Relaxed structures from a DFT study of gaseous SbH2Et; name: ethyldihydridoantimony

They can include metastable forms and fragments. An ion may have rearranged or come apart. Learned potentials proposed many of the starting structures.

The neutral form of SbH2Et (2 C, 7 H and 1 Sb atoms, singlet), relaxed in ωB97X-D3(BJ):
10
pbc="F F F"
Sb 1.352 0.592 -1.357
H 1.576 -1.097 -1.353
H -0.059 0.458 -2.303
C -0.802 -0.459 0.627
C 0.282 0.607 0.51
H -0.379 -1.462 0.525
H -1.555 -0.341 -0.157
H -1.312 -0.405 1.594
H -0.137 1.611 0.617
H 1.033 0.495 1.297

The cation of SbH2Et (2 C, 7 H and 1 Sb atoms, charge +1, doublet), relaxed in ωB97X-D3(BJ):
10
pbc="F F F"
Sb -0.952 -1.472 0.501
H -0.025 -1.793 1.861
H -0.311 -2.473 -0.682
C 0.809 0.764 -0.295
C -0.689 0.565 -0.074
H 1.199 0.135 -1.098
H 1.391 0.593 0.612
H 0.965 1.806 -0.592
H -1.289 0.709 -0.972
H -1.097 1.166 0.738

The anion of SbH2Et (2 C, 7 H and 1 Sb atoms, charge -1, doublet), relaxed in ωB97X-D3(BJ):
10
pbc="F F F"
Sb 0.576 0.592 -1.847
H 0.799 -1.122 -1.674
H -0.658 0.095 -3.102
C -0.607 -0.264 1.049
C 0.564 0.515 0.472
H -0.619 -1.285 0.649
H -1.557 0.201 0.759
H -0.594 -0.338 2.148
H 0.57 1.556 0.814
H 1.525 0.05 0.732

The neutral form of SbHEt (2 C, 6 H and 1 Sb atoms, doublet), relaxed in ωB97X-D3(BJ):
9
pbc="F F F"
Sb -1.982 0.101 -0.916
H -1.455 -1.449 -1.402
C 0.604 -0.257 0.735
C 0.001 0.685 -0.306
H -0.015 -0.306 1.635
H 0.692 -1.273 0.341
H 1.603 0.073 1.037
H 0.623 0.722 -1.204
H -0.07 1.704 0.081

The cation of SbHEt (2 C, 6 H and 1 Sb atoms, charge +1, singlet), relaxed in ωB97X-D3(BJ):
9
pbc="F F F"
Sb -0.256 1.717 -0.497
H -1.871 1.374 -0.101
C 0.343 -0.382 0.678
C 0.175 -0.314 -0.846
H 0.23 0.626 1.247
H -0.421 -0.987 1.163
H 1.353 -0.655 0.982
H 1.094 -0.471 -1.4
H -0.647 -0.909 -1.226

The anion of SbHEt (2 C, 6 H and 1 Sb atoms, charge -1, singlet), relaxed in ωB97X-D3(BJ):
9
pbc="F F F"
Sb 0.19 0.34 -2.19
H 0.727 -1.3 -2.119
C -0.552 -0.254 0.818
C 0.396 0.6 -0.019
H -0.383 -1.318 0.622
H -0.435 -0.088 1.902
H -1.592 -0.047 0.55
H 0.215 1.665 0.171
H 1.434 0.402 0.263
